Relaxed structures from a DFT study of an adlayer of TiCp on Si-terminated TiSi(210) (axes b < c < a)

They can include metastable forms and reference structures, such as a clean host or a free molecule. Learned potentials proposed many of the starting structures, and made any amorphous part.

A slab (C25H25Si64Ti69, net moment 2.3 μB), relaxed in rev-vdW-DF2 with the first 72 atoms held:
183
Lattice="13.9654 0 0 -0.3216 13.9617 0 0 0 27.5" pbc="T T F"
Si 6.966 1.031 6
Si 13.211 1.752 6
Si 3.394 4.522 6
Si 9.639 5.242 6
Si -0.178 8.012 6
Si 6.067 8.733 6
Si 10.216 11.503 6
Si 2.496 12.223 6
Ti 4.547 0.161 6.142
Ti 8.825 2.804 6.142
Ti 0.975 3.652 6.142
Ti 5.253 6.295 6.142
Ti 11.369 7.142 6.142
Ti 1.682 9.785 6.142
Ti 7.797 10.633 6.142
Ti 12.075 13.275 6.142
Ti 1.365 0.478 6.636
Ti 5.644 3.121 6.636
Ti 11.759 3.969 6.636
Ti 2.072 6.612 6.636
Ti 8.187 7.459 6.636
Ti 12.466 10.102 6.636
Ti 4.616 10.95 6.636
Ti 8.894 13.593 6.636
Si 10.945 1.531 6.778
Si 3.225 2.251 6.778
Si 7.373 5.021 6.778
Si 13.618 5.742 6.778
Si 3.802 8.511 6.778
Si 10.047 9.232 6.778
Si 0.23 12.002 6.778
Si 6.475 12.723 6.778
Si 1.505 2.589 8.426
Si 7.75 3.309 8.426
Si 11.899 6.079 8.426
Si 4.179 6.8 8.426
Si 8.327 9.57 8.426
Si 0.607 10.29 8.426
Si 4.755 13.06 8.426
Si 11.001 13.781 8.426
Ti 6.936 0.871 8.568
Ti 13.052 1.719 8.568
Ti 3.365 4.362 8.568
Ti 9.48 5.209 8.568
Ti 13.758 7.852 8.568
Ti 5.908 8.7 8.568
Ti 10.186 11.343 8.568
Ti 2.336 12.19 8.568
Ti 3.755 1.188 9.062
Ti 9.87 2.036 9.062
Ti 0.183 4.679 9.062
Ti 6.298 5.526 9.062
Ti 10.577 8.169 9.062
Ti 2.727 9.017 9.062
Ti 7.005 11.66 9.062
Ti 13.12 12.507 9.062
Si 1.336 0.318 9.204
Si 5.484 3.088 9.204
Si 11.73 3.809 9.204
Si 1.913 6.579 9.204
Si 8.158 7.299 9.204
Si 12.306 10.069 9.204
Si 4.586 10.79 9.204
Si 8.735 13.559 9.204
Si 13.582 0.656 10.852
Si 5.862 1.377 10.852
Si 10.01 4.146 10.852
Si 2.29 4.867 10.852
Si 6.438 7.637 10.852
Si 12.683 8.357 10.852
Si 2.866 11.127 10.852
Si 9.112 11.848 10.852
Ti 1.492 2.418 10.987
Ti 11.841 5.931 11.044
Ti 4.019 6.746 11.034
Ti 8.311 9.396 11.005
Ti 0.432 10.272 11
Ti 4.704 12.901 10.995
Ti 7.585 3.263 11.063
Ti 10.833 13.734 11.056
Ti 7.991 0.107 11.546
Ti 12.243 2.745 11.513
Ti 4.419 3.604 11.506
Ti 8.696 6.242 11.509
Ti 0.838 7.074 11.522
Ti 5.091 9.722 11.535
Ti 11.238 10.582 11.55
Ti 1.541 13.233 11.529
Si 3.619 1.162 11.638
Si 0.031 4.643 11.574
Si 6.237 5.396 11.634
Si 2.688 8.862 11.577
Si 6.851 11.616 11.552
Si 13.084 12.371 11.642
Si 9.811 1.894 11.679
Si 10.44 8.123 11.698
Si 0.37 2.937 13.2
Si 0.982 9.131 13.22
Si 7.123 9.929 13.222
Ti 8.966 11.754 13.302
Si 3.591 13.432 13.315
Ti 13.625 0.501 13.386
Ti 5.751 1.288 13.402
Ti 9.996 4.02 13.374
Ti 2.119 4.812 13.376
Ti 6.397 7.505 13.39
Ti 12.557 8.356 13.411
Ti 2.793 10.942 13.363
Si 4.59 5.67 13.53
Si 11.444 12.659 13.471
Si 8.2 2.146 13.594
Si 10.776 6.505 13.567
Ti 5.758 12.171 13.678
Ti 2.484 1.714 13.813
Ti 6.85 4.286 13.772
Ti 12.963 5.19 13.771
Ti 3.26 7.84 13.779
Ti -0.24 11.246 13.8
Ti 10.441 0.797 13.892
Ti 9.257 8.788 13.912
Si 12.163 2.754 14.246
Si 4.392 3.373 14.179
Si 8.494 6.186 14.161
Si 0.845 6.939 14.309
Si 11.24 10.433 14.298
Si 1.431 13.148 14.291
Si 7.679 13.754 14.264
Si 4.89 9.796 14.415
Ti 0.457 3.52 15.587
Ti 1.593 9.34 15.602
Ti 7.317 10.643 15.563
Ti 3.924 12.427 15.64
Ti 9.891 12.314 15.798
H 10.632 1.516 15.921
H 9.512 8.417 15.994
H 12.532 13.928 16.178
H 5.57 1.214 16.277
C 10.692 0.531 16.435
C 8.693 9.067 16.384
H 6.948 7.664 16.495
C 11.583 13.771 16.689
C 5.09 0.383 16.795
H 2.938 0.996 16.814
C 7.415 8.594 16.811
H 12.72 9.627 16.805
C 8.939 10.339 17.049
C 3.705 0.278 17.09
H -0.027 7.265 17.204
C 13.74 9.488 17.157
H 9.981 10.69 17.214
H 6.492 13.022 17.303
C 5.424 13.21 17.341
C 9.708 0.062 17.372
C 0.425 8.239 17.356
H 0.509 11.586 17.379
H 8.697 0.451 17.468
H 1.639 5.556 17.491
C 0.699 10.518 17.463
H 2.759 3.125 17.608
C 1.691 3.329 17.621
C 13.647 4.455 17.591
C 1.097 4.617 17.566
H 12.901 5.246 17.575
H 0.768 1.286 17.715
C 0.647 2.367 17.674
H 12.386 2.604 17.692
C 13.372 3.06 17.656
C 6.854 9.556 17.68
C 11.325 12.817 17.692
C 1.751 8.496 17.801
C 3.175 13.03 17.802
C 1.922 9.905 17.864
C 7.784 10.604 17.867
C 4.439 12.396 17.962
H 2.503 7.751 18.051
H 5.855 9.5 18.109
H 12.036 12.096 18.093
C 9.977 13.001 18.134
H 2.825 10.414 18.176
H 2.223 12.675 18.186
H 4.632 11.463 18.486
H 7.625 11.476 18.496
H 9.499 12.431 18.926

A slab (C25H25Si64Ti69, net moment 1.2 μB), relaxed in rev-vdW-DF2 with the first 72 atoms held:
183
Lattice="13.9654 0 0 -0.3216 13.9617 0 0 0 27.5" pbc="T T F"
Si 6.966 1.031 6
Si 13.211 1.752 6
Si 3.394 4.522 6
Si 9.639 5.242 6
Si -0.178 8.012 6
Si 6.067 8.733 6
Si 10.216 11.503 6
Si 2.496 12.223 6
Ti 4.547 0.161 6.142
Ti 8.825 2.804 6.142
Ti 0.975 3.652 6.142
Ti 5.253 6.295 6.142
Ti 11.369 7.142 6.142
Ti 1.682 9.785 6.142
Ti 7.797 10.633 6.142
Ti 12.075 13.275 6.142
Ti 1.365 0.478 6.636
Ti 5.644 3.121 6.636
Ti 11.759 3.969 6.636
Ti 2.072 6.612 6.636
Ti 8.187 7.459 6.636
Ti 12.466 10.102 6.636
Ti 4.616 10.95 6.636
Ti 8.894 13.593 6.636
Si 10.945 1.531 6.778
Si 3.225 2.251 6.778
Si 7.373 5.021 6.778
Si 13.618 5.742 6.778
Si 3.802 8.511 6.778
Si 10.047 9.232 6.778
Si 0.23 12.002 6.778
Si 6.475 12.723 6.778
Si 1.505 2.589 8.426
Si 7.75 3.309 8.426
Si 11.899 6.079 8.426
Si 4.179 6.8 8.426
Si 8.327 9.57 8.426
Si 0.607 10.29 8.426
Si 4.755 13.06 8.426
Si 11.001 13.781 8.426
Ti 6.936 0.871 8.568
Ti 13.052 1.719 8.568
Ti 3.365 4.362 8.568
Ti 9.48 5.209 8.568
Ti 13.758 7.852 8.568
Ti 5.908 8.7 8.568
Ti 10.186 11.343 8.568
Ti 2.336 12.19 8.568
Ti 3.755 1.188 9.062
Ti 9.87 2.036 9.062
Ti 0.183 4.679 9.062
Ti 6.298 5.526 9.062
Ti 10.577 8.169 9.062
Ti 2.727 9.017 9.062
Ti 7.005 11.66 9.062
Ti 13.12 12.507 9.062
Si 1.336 0.318 9.204
Si 5.484 3.088 9.204
Si 11.73 3.809 9.204
Si 1.913 6.579 9.204
Si 8.158 7.299 9.204
Si 12.306 10.069 9.204
Si 4.586 10.79 9.204
Si 8.735 13.559 9.204
Si 13.582 0.656 10.852
Si 5.862 1.377 10.852
Si 10.01 4.146 10.852
Si 2.29 4.867 10.852
Si 6.438 7.637 10.852
Si 12.683 8.357 10.852
Si 2.866 11.127 10.852
Si 9.112 11.848 10.852
Ti 1.498 2.415 10.996
Ti 7.591 3.263 11.045
Ti 11.843 5.932 11.036
Ti 4.019 6.747 11.034
Ti 8.308 9.402 10.992
Ti 0.435 10.273 10.997
Ti 4.686 12.899 11.053
Ti 10.841 13.725 11.056
Ti 7.985 0.108 11.528
Ti 12.246 2.746 11.513
Ti 4.425 3.602 11.499
Ti 8.703 6.245 11.495
Ti 0.839 7.078 11.523
Ti 5.105 9.727 11.536
Ti 11.248 10.589 11.544
Ti 1.561 13.243 11.542
Si 0.031 4.652 11.565
Si 6.246 5.397 11.62
Si 2.694 8.865 11.564
Si 6.832 11.636 11.61
Si 3.627 1.159 11.673
Si 9.82 1.89 11.665
Si 10.443 8.126 11.682
Si 13.098 12.37 11.669
Si 0.355 2.956 13.187
Si 1 9.127 13.207
Si 7.141 9.913 13.208
Ti 8.96 11.751 13.32
Ti 13.559 0.546 13.363
Ti 5.78 1.35 13.357
Ti 10.015 4.019 13.364
Ti 2.131 4.819 13.379
Ti 6.431 7.489 13.393
Ti 12.568 8.35 13.396
Ti 2.832 10.961 13.359
Si 4.614 5.671 13.511
Si 10.79 6.502 13.542
Si 11.45 12.653 13.489
Si 3.634 13.472 13.468
Si 8.22 2.171 13.563
Ti 6.868 4.287 13.746
Ti 3.246 7.788 13.73
Ti 12.96 5.199 13.756
Ti 10.443 0.796 13.875
Ti 2.481 1.809 13.868
Ti 9.289 8.757 13.904
Ti -0.18 11.238 13.901
Ti 5.745 12.1 13.9
Si 4.448 3.396 14.148
Si 8.519 6.157 14.127
Si 7.67 13.82 14.174
Si 12.152 2.764 14.276
Si 11.241 10.43 14.258
Si 1.354 13.284 14.264
Si 0.845 6.927 14.355
Si 4.908 9.659 14.39
Ti 0.498 3.556 15.54
Ti 1.606 9.438 15.558
Ti 7.437 10.214 15.613
Ti 3.108 12.184 15.837
Ti 9.799 12.193 15.809
H 10.458 1.454 15.921
H 9.862 8.305 15.911
H 13.322 11.528 15.988
H 6.257 12.469 15.973
H 5.16 0.79 16.212
H 2.968 1.831 16.227
H 12.374 13.907 16.212
C 8.982 8.85 16.336
C 10.528 0.467 16.429
C 0.038 10.738 16.378
H 12.667 8.934 16.543
C 5.271 12.567 16.493
H 7.431 7.235 16.55
C 2.139 2.395 16.679
C 11.426 13.736 16.716
C 4.625 13.822 16.737
C 13.577 9.447 16.845
H 3.022 4.447 16.905
C 7.799 8.212 16.85
H 0.578 0.824 16.988
C 9.111 10.146 17.017
C 1.312 11.046 17.028
C 2.203 3.76 17.104
C 0.91 1.847 17.152
H 10.127 10.581 17.17
H 1.557 12.119 17.231
C 9.205 13.93 17.329
H 8.497 0.316 17.384
C 4.738 11.623 17.441
H 5.011 10.575 17.512
C 0.603 8.943 17.713
C 11.167 12.781 17.718
C 3.66 13.633 17.748
C 0.194 2.873 17.811
C 0.994 4.053 17.789
C 7.186 9.084 17.767
C 1.629 9.903 17.858
C 7.968 10.253 17.897
H 3.305 0.426 18.141
H 0.606 7.945 18.149
H 11.888 12.081 18.137
C 9.8 12.928 18.115
H 13.162 2.781 18.237
H 0.716 5.017 18.209
C 3.762 12.285 18.203
H 6.236 8.895 18.265
H 2.531 9.767 18.451
H 7.706 11.106 18.517
H 9.314 12.352 18.897
H 3.151 11.844 18.985

A slab (C25H25Si64Ti69, net moment 2.4 μB), relaxed in rev-vdW-DF2 with the first 72 atoms held:
183
Lattice="13.9654 0 0 -0.3216 13.9617 0 0 0 27.5" pbc="T T F"
Si 6.966 1.031 6
Si 13.211 1.752 6
Si 3.394 4.522 6
Si 9.639 5.242 6
Si -0.178 8.012 6
Si 6.067 8.733 6
Si 10.216 11.503 6
Si 2.496 12.223 6
Ti 4.547 0.161 6.142
Ti 8.825 2.804 6.142
Ti 0.975 3.652 6.142
Ti 5.253 6.295 6.142
Ti 11.369 7.142 6.142
Ti 1.682 9.785 6.142
Ti 7.797 10.633 6.142
Ti 12.075 13.275 6.142
Ti 1.365 0.478 6.636
Ti 5.644 3.121 6.636
Ti 11.759 3.969 6.636
Ti 2.072 6.612 6.636
Ti 8.187 7.459 6.636
Ti 12.466 10.102 6.636
Ti 4.616 10.95 6.636
Ti 8.894 13.593 6.636
Si 10.945 1.531 6.778
Si 3.225 2.251 6.778
Si 7.373 5.021 6.778
Si 13.618 5.742 6.778
Si 3.802 8.511 6.778
Si 10.047 9.232 6.778
Si 0.23 12.002 6.778
Si 6.475 12.723 6.778
Si 1.505 2.589 8.426
Si 7.75 3.309 8.426
Si 11.899 6.079 8.426
Si 4.179 6.8 8.426
Si 8.327 9.57 8.426
Si 0.607 10.29 8.426
Si 4.755 13.06 8.426
Si 11.001 13.781 8.426
Ti 6.936 0.871 8.568
Ti 13.052 1.719 8.568
Ti 3.365 4.362 8.568
Ti 9.48 5.209 8.568
Ti 13.758 7.852 8.568
Ti 5.908 8.7 8.568
Ti 10.186 11.343 8.568
Ti 2.336 12.19 8.568
Ti 3.755 1.188 9.062
Ti 9.87 2.036 9.062
Ti 0.183 4.679 9.062
Ti 6.298 5.526 9.062
Ti 10.577 8.169 9.062
Ti 2.727 9.017 9.062
Ti 7.005 11.66 9.062
Ti 13.12 12.507 9.062
Si 1.336 0.318 9.204
Si 5.484 3.088 9.204
Si 11.73 3.809 9.204
Si 1.913 6.579 9.204
Si 8.158 7.299 9.204
Si 12.306 10.069 9.204
Si 4.586 10.79 9.204
Si 8.735 13.559 9.204
Si 13.582 0.656 10.852
Si 5.862 1.377 10.852
Si 10.01 4.146 10.852
Si 2.29 4.867 10.852
Si 6.438 7.637 10.852
Si 12.683 8.357 10.852
Si 2.866 11.127 10.852
Si 9.112 11.848 10.852
Ti 1.491 2.418 10.987
Ti 11.841 5.931 11.045
Ti 4.019 6.746 11.034
Ti 8.31 9.396 11.006
Ti 0.432 10.273 11
Ti 4.704 12.902 10.993
Ti 7.585 3.263 11.064
Ti 10.833 13.735 11.056
Ti 7.991 0.108 11.546
Ti 12.244 2.746 11.513
Ti 4.419 3.605 11.506
Ti 8.697 6.243 11.51
Ti 0.838 7.075 11.523
Ti 5.091 9.722 11.535
Ti 11.239 10.583 11.549
Ti 1.541 13.234 11.528
Si 3.619 1.164 11.637
Si 0.031 4.644 11.574
Si 6.237 5.396 11.634
Si 2.689 8.862 11.577
Si 6.852 11.616 11.552
Si 13.084 12.372 11.642
Si 9.812 1.895 11.679
Si 10.44 8.124 11.698
Si 0.371 2.938 13.201
Si 0.982 9.132 13.219
Si 7.123 9.931 13.223
Ti 8.967 11.756 13.302
Si 3.59 13.433 13.31
Ti 13.626 0.503 13.386
Ti 5.751 1.289 13.403
Ti 9.996 4.021 13.374
Ti 2.119 4.815 13.376
Ti 6.397 7.507 13.39
Ti 12.558 8.358 13.411
Ti 2.794 10.944 13.363
Si 4.59 5.673 13.531
Si 11.445 12.661 13.471
Si 8.201 2.147 13.595
Si 10.776 6.506 13.568
Ti 5.757 12.175 13.676
Ti 2.486 1.714 13.814
Ti 6.851 4.288 13.772
Ti 12.964 5.193 13.77
Ti 3.261 7.843 13.781
Ti -0.24 11.247 13.8
Ti 10.443 0.8 13.892
Ti 9.256 8.79 13.913
Si 12.166 2.757 14.247
Si 4.392 3.375 14.178
Si 8.494 6.188 14.162
Si 0.846 6.942 14.312
Si 11.239 10.435 14.298
Si 1.431 13.149 14.29
Si 7.68 13.755 14.263
Si 4.891 9.8 14.415
Ti 0.462 3.53 15.586
Ti 1.586 9.352 15.601
Ti 7.316 10.654 15.562
Ti 3.925 12.448 15.637
Ti 9.896 12.318 15.798
H 10.645 1.519 15.918
H 9.503 8.422 16
H 12.541 13.922 16.179
H 5.596 1.23 16.259
C 10.702 0.534 16.433
C 8.687 9.076 16.389
H 6.937 7.679 16.502
C 11.591 13.771 16.689
C 5.104 0.409 16.779
H 2.959 1.045 16.779
C 7.406 8.608 16.816
H 12.706 9.659 16.79
C 3.716 0.321 17.066
C 13.725 9.524 17.146
C 8.936 10.348 17.051
H -0.043 7.301 17.222
H 9.979 10.697 17.216
H 0.495 11.624 17.344
H 6.488 13.033 17.31
C 5.422 13.233 17.339
C 9.716 0.07 17.37
C 0.409 8.277 17.364
C 0.683 10.557 17.443
H 8.706 0.462 17.463
H 1.629 5.593 17.471
H 2.775 3.175 17.601
C 1.705 3.368 17.616
C 13.649 4.472 17.586
C 1.098 4.649 17.556
H 12.895 5.255 17.568
H 0.806 1.316 17.726
C 0.672 2.395 17.678
H 12.409 2.607 17.703
C 13.389 3.075 17.661
C 6.848 9.574 17.681
C 11.329 12.82 17.695
C 1.732 8.539 17.811
C 3.169 13.081 17.787
C 1.904 9.949 17.856
C 7.781 10.62 17.867
C 4.425 12.435 17.962
H 2.483 7.797 18.075
H 5.848 9.523 18.11
H 12.036 12.098 18.098
C 9.98 13.01 18.135
H 2.806 10.462 18.165
H 2.21 12.738 18.165
H 4.604 11.505 18.497
H 7.624 11.494 18.493
H 9.5 12.442 18.927

A slab (C30H30Si64Ti70, net moment 1.7 μB), relaxed in rev-vdW-DF2 with the first 72 atoms held:
194
Lattice="13.9654 0 0 -0.3216 13.9617 0 0 0 27.5" pbc="T T F"
Si 6.966 1.031 6
Si 13.211 1.752 6
Si 3.394 4.522 6
Si 9.639 5.242 6
Si -0.178 8.012 6
Si 6.067 8.733 6
Si 10.216 11.503 6
Si 2.496 12.223 6
Ti 4.547 0.161 6.142
Ti 8.825 2.804 6.142
Ti 0.975 3.652 6.142
Ti 5.253 6.295 6.142
Ti 11.369 7.142 6.142
Ti 1.682 9.785 6.142
Ti 7.797 10.633 6.142
Ti 12.075 13.275 6.142
Ti 1.365 0.478 6.636
Ti 5.644 3.121 6.636
Ti 11.759 3.969 6.636
Ti 2.072 6.612 6.636
Ti 8.187 7.459 6.636
Ti 12.466 10.102 6.636
Ti 4.616 10.95 6.636
Ti 8.894 13.593 6.636
Si 10.945 1.531 6.778
Si 3.225 2.251 6.778
Si 7.373 5.021 6.778
Si 13.618 5.742 6.778
Si 3.802 8.511 6.778
Si 10.047 9.232 6.778
Si 0.23 12.002 6.778
Si 6.475 12.723 6.778
Si 1.505 2.589 8.426
Si 7.75 3.309 8.426
Si 11.899 6.079 8.426
Si 4.179 6.8 8.426
Si 8.327 9.57 8.426
Si 0.607 10.29 8.426
Si 4.755 13.06 8.426
Si 11.001 13.781 8.426
Ti 6.936 0.871 8.568
Ti 13.052 1.719 8.568
Ti 3.365 4.362 8.568
Ti 9.48 5.209 8.568
Ti 13.758 7.852 8.568
Ti 5.908 8.7 8.568
Ti 10.186 11.343 8.568
Ti 2.336 12.19 8.568
Ti 3.755 1.188 9.062
Ti 9.87 2.036 9.062
Ti 0.183 4.679 9.062
Ti 6.298 5.526 9.062
Ti 10.577 8.169 9.062
Ti 2.727 9.017 9.062
Ti 7.005 11.66 9.062
Ti 13.12 12.507 9.062
Si 1.336 0.318 9.204
Si 5.484 3.088 9.204
Si 11.73 3.809 9.204
Si 1.913 6.579 9.204
Si 8.158 7.299 9.204
Si 12.306 10.069 9.204
Si 4.586 10.79 9.204
Si 8.735 13.559 9.204
Si 13.582 0.656 10.852
Si 5.862 1.377 10.852
Si 10.01 4.146 10.852
Si 2.29 4.867 10.852
Si 6.438 7.637 10.852
Si 12.683 8.357 10.852
Si 2.866 11.127 10.852
Si 9.112 11.848 10.852
Ti 1.49 2.417 10.995
Ti 7.587 3.259 11.05
Ti 11.837 5.93 11.02
Ti 8.312 9.398 10.995
Ti 0.444 10.24 11.05
Ti 4.694 12.911 11.02
Ti 4.01 6.752 11.053
Ti 10.832 13.732 11.052
Ti 7.989 0.111 11.538
Ti 12.239 2.745 11.524
Ti 4.423 3.613 11.543
Si 0.03 4.642 11.549
Ti 8.702 6.257 11.528
Ti 0.846 7.091 11.538
Ti 5.095 9.726 11.524
Ti 11.245 10.594 11.543
Si 6.852 11.623 11.549
Ti 1.558 13.238 11.528
Si 6.266 5.393 11.615
Si 13.088 12.374 11.615
Si 3.622 1.169 11.679
Si 9.819 1.883 11.666
Si 10.444 8.15 11.679
Si 2.675 8.864 11.666
Si 0.339 2.948 13.21
Si 7.161 9.929 13.21
Ti 9.975 4.008 13.324
Ti 2.14 4.787 13.319
Ti 2.831 10.989 13.324
Ti 8.962 11.768 13.319
Ti 13.596 0.51 13.378
Ti 5.757 1.338 13.408
Si 10.774 6.496 13.435
Ti 6.452 7.491 13.378
Ti 12.579 8.319 13.408
Si 3.63 13.477 13.434
Si 8.185 2.153 13.545
Si 4.604 5.692 13.452
Si 1.042 9.134 13.545
Si 11.426 12.672 13.452
Ti 12.935 5.203 13.697
Ti 5.792 12.184 13.696
Ti 6.868 4.309 13.766
Ti 13.69 11.29 13.766
Ti 10.444 0.834 13.908
Ti 2.46 1.788 13.903
Ti 3.3 7.815 13.908
Ti 9.282 8.769 13.903
Si 8.569 6.155 14.244
Si 1.426 13.136 14.244
Si 12.121 2.829 14.301
Si 4.436 3.449 14.269
Si 0.843 6.806 14.261
Si 4.978 9.811 14.301
Si 11.258 10.43 14.268
Si 7.665 13.787 14.261
Ti 0.593 3.621 15.566
Ti 10.951 5.002 15.648
Ti 7.416 10.601 15.566
Ti 3.81 11.986 15.647
Ti 3.15 5.434 15.77
Ti 9.972 12.413 15.769
H 2.908 1.535 15.943
H 9.73 8.514 15.942
H 10.041 1.612 15.991
H 2.898 8.595 15.992
H 12.532 0.616 16.084
H 5.388 7.598 16.085
C 2.067 2.157 16.34
C 8.89 9.137 16.34
C 10.346 0.676 16.492
C 3.202 7.658 16.492
C 11.688 0.205 16.624
H 0.434 0.662 16.623
C 4.544 7.187 16.624
H 7.258 7.642 16.623
C 0.853 1.629 16.883
C 7.676 8.608 16.883
C 2.293 3.46 16.961
C 9.116 10.44 16.961
H 3.346 3.819 17.08
H 10.169 10.798 17.08
H 8.801 3.571 17.28
H 8.693 6.269 17.344
H 1.661 10.564 17.288
H 1.56 13.263 17.346
C 2.399 6.941 17.445
C 9.221 13.92 17.445
C 9.638 4.242 17.461
C 9.581 5.663 17.479
C 2.5 11.234 17.466
C 2.447 12.655 17.48
H 8.476 0.102 17.605
C 4.561 6.146 17.581
H 1.332 7.084 17.605
C 11.383 13.125 17.581
H 11.34 2.833 17.75
C 10.981 3.857 17.713
C 10.891 6.154 17.727
C 3.843 10.845 17.715
C 3.759 13.143 17.723
H 4.374 0.229 17.771
C 0.306 2.577 17.769
H 11.181 7.203 17.779
C 7.129 9.556 17.77
H 4.199 9.82 17.753
C 1.18 3.683 17.852
C 11.757 5.039 17.88
H 5.433 5.576 17.895
C 8.004 10.662 17.853
C 4.623 12.026 17.877
H 12.256 12.556 17.894
H 12.822 5.087 18.081
C 3.245 6.044 18.124
H 5.688 12.071 18.076
C 10.067 13.024 18.124
H 13.323 2.478 18.292
H 6.182 9.457 18.293
H 1.011 4.565 18.463
H 7.835 11.543 18.465
H 2.953 5.356 18.913
H 9.776 12.336 18.912

A slab (C30H30Si64Ti70, net moment 0.5 μB), relaxed in rev-vdW-DF2 with the first 72 atoms held:
194
Lattice="13.9654 0 0 -0.3216 13.9617 0 0 0 27.5" pbc="T T F"
Si 6.966 1.031 6
Si 13.211 1.752 6
Si 3.394 4.522 6
Si 9.639 5.242 6
Si -0.178 8.012 6
Si 6.067 8.733 6
Si 10.216 11.503 6
Si 2.496 12.223 6
Ti 4.547 0.161 6.142
Ti 8.825 2.804 6.142
Ti 0.975 3.652 6.142
Ti 5.253 6.295 6.142
Ti 11.369 7.142 6.142
Ti 1.682 9.785 6.142
Ti 7.797 10.633 6.142
Ti 12.075 13.275 6.142
Ti 1.365 0.478 6.636
Ti 5.644 3.121 6.636
Ti 11.759 3.969 6.636
Ti 2.072 6.612 6.636
Ti 8.187 7.459 6.636
Ti 12.466 10.102 6.636
Ti 4.616 10.95 6.636
Ti 8.894 13.593 6.636
Si 10.945 1.531 6.778
Si 3.225 2.251 6.778
Si 7.373 5.021 6.778
Si 13.618 5.742 6.778
Si 3.802 8.511 6.778
Si 10.047 9.232 6.778
Si 0.23 12.002 6.778
Si 6.475 12.723 6.778
Si 1.505 2.589 8.426
Si 7.75 3.309 8.426
Si 11.899 6.079 8.426
Si 4.179 6.8 8.426
Si 8.327 9.57 8.426
Si 0.607 10.29 8.426
Si 4.755 13.06 8.426
Si 11.001 13.781 8.426
Ti 6.936 0.871 8.568
Ti 13.052 1.719 8.568
Ti 3.365 4.362 8.568
Ti 9.48 5.209 8.568
Ti 13.758 7.852 8.568
Ti 5.908 8.7 8.568
Ti 10.186 11.343 8.568
Ti 2.336 12.19 8.568
Ti 3.755 1.188 9.062
Ti 9.87 2.036 9.062
Ti 0.183 4.679 9.062
Ti 6.298 5.526 9.062
Ti 10.577 8.169 9.062
Ti 2.727 9.017 9.062
Ti 7.005 11.66 9.062
Ti 13.12 12.507 9.062
Si 1.336 0.318 9.204
Si 5.484 3.088 9.204
Si 11.73 3.809 9.204
Si 1.913 6.579 9.204
Si 8.158 7.299 9.204
Si 12.306 10.069 9.204
Si 4.586 10.79 9.204
Si 8.735 13.559 9.204
Si 13.582 0.656 10.852
Si 5.862 1.377 10.852
Si 10.01 4.146 10.852
Si 2.29 4.867 10.852
Si 6.438 7.637 10.852
Si 12.683 8.357 10.852
Si 2.866 11.127 10.852
Si 9.112 11.848 10.852
Ti 1.491 2.417 11.014
Ti 7.588 3.26 11.044
Ti 11.835 5.933 11.021
Ti 4.023 6.745 11.033
Ti 8.307 9.398 11.001
Ti 0.432 10.272 11.003
Ti 4.69 12.903 11.029
Ti 10.836 13.726 11.056
Ti 7.989 0.104 11.537
Ti 12.24 2.741 11.53
Ti 4.423 3.606 11.491
Ti 8.703 6.253 11.518
Ti 0.847 7.079 11.516
Ti 5.094 9.723 11.535
Ti 11.245 10.592 11.55
Ti 1.555 13.24 11.546
Si 0.031 4.642 11.562
Si 6.251 5.397 11.627
Si 2.693 8.861 11.58
Si 6.844 11.62 11.561
Si 13.09 12.378 11.647
Si 3.625 1.155 11.675
Si 9.818 1.878 11.662
Si 10.439 8.147 11.679
Si 0.352 2.968 13.237
Si 0.984 9.132 13.225
Si 7.137 9.925 13.22
Ti 9.974 3.999 13.322
Ti 8.966 11.758 13.305
Ti 13.588 0.531 13.388
Ti 5.769 1.293 13.388
Ti 2.143 4.818 13.371
Ti 6.443 7.49 13.405
Ti 12.566 8.338 13.416
Ti 2.791 10.944 13.362
Si 3.608 13.445 13.444
Si 4.615 5.679 13.517
Si 10.784 6.498 13.463
Si 11.441 12.66 13.483
Si 8.195 2.136 13.551
Ti 12.959 5.226 13.722
Ti 5.774 12.149 13.728
Ti 6.873 4.282 13.751
Ti 3.253 7.824 13.777
Ti -0.234 11.257 13.805
Ti 10.445 0.814 13.893
Ti 2.468 1.781 13.875
Ti 9.274 8.778 13.906
Si 4.454 3.379 14.118
Si 8.567 6.138 14.201
Si 7.679 13.781 14.248
Si 12.118 2.817 14.303
Si 0.849 6.919 14.299
Si 11.252 10.43 14.307
Si 1.406 13.173 14.297
Si 4.904 9.748 14.403
Ti 0.383 3.699 15.578
Ti 1.559 9.235 15.625
Ti 7.318 10.486 15.597
Ti 10.983 4.926 15.66
Ti 3.941 12.096 15.729
Ti 9.826 12.245 15.806
H 10.645 1.456 15.935
H 9.631 8.373 15.923
H 2.944 1.96 16.029
H 12.481 13.785 16.214
C 8.772 8.97 16.324
C 10.662 0.468 16.443
H 7.081 7.487 16.402
H 5.329 0.936 16.488
C 2.143 2.549 16.513
H 3.095 4.58 16.595
C 11.527 13.676 16.726
C 7.526 8.412 16.763
C 2.291 3.917 16.906
H 12.754 9.639 16.906
C 5.013 0.023 16.991
H 13.726 7.128 16.968
C 8.969 10.224 17.044
H 0.605 1.014 17.073
C 0.985 2.029 17.168
H 8.892 3.297 17.177
H 8.508 5.965 17.225
C 0.308 8.026 17.247
C -0.21 9.351 17.223
H 9.997 10.613 17.215
H 6.603 12.846 17.169
C 5.531 12.892 17.337
C 9.645 0.03 17.358
H 2.827 0.357 17.36
H 8.641 0.442 17.429
C 9.646 4.048 17.404
C 9.446 5.455 17.414
C 3.376 13.682 17.431
C 0.817 10.232 17.648
C 11.006 3.798 17.732
C 10.682 6.076 17.731
C 1.657 8.089 17.694
C 6.949 9.294 17.696
H 0.731 11.315 17.707
C 11.222 12.738 17.732
H 11.463 2.815 17.805
C 1.201 4.24 17.753
H 10.859 7.147 17.808
H 2.337 7.248 17.812
C 0.399 3.074 17.914
C 11.649 5.054 17.932
C 1.972 9.451 17.941
C 7.821 10.387 17.902
C 4.725 11.913 17.985
C 3.398 12.406 18.041
C 9.867 12.958 18.139
H 1.017 5.209 18.212
H 12.682 5.215 18.219
H 5.972 9.151 18.151
H 11.906 12.002 18.151
H 2.934 9.816 18.286
H 5.067 10.968 18.389
H 13.466 2.995 18.517
H 2.554 11.926 18.523
H 7.627 11.224 18.568
H 9.354 12.408 18.923
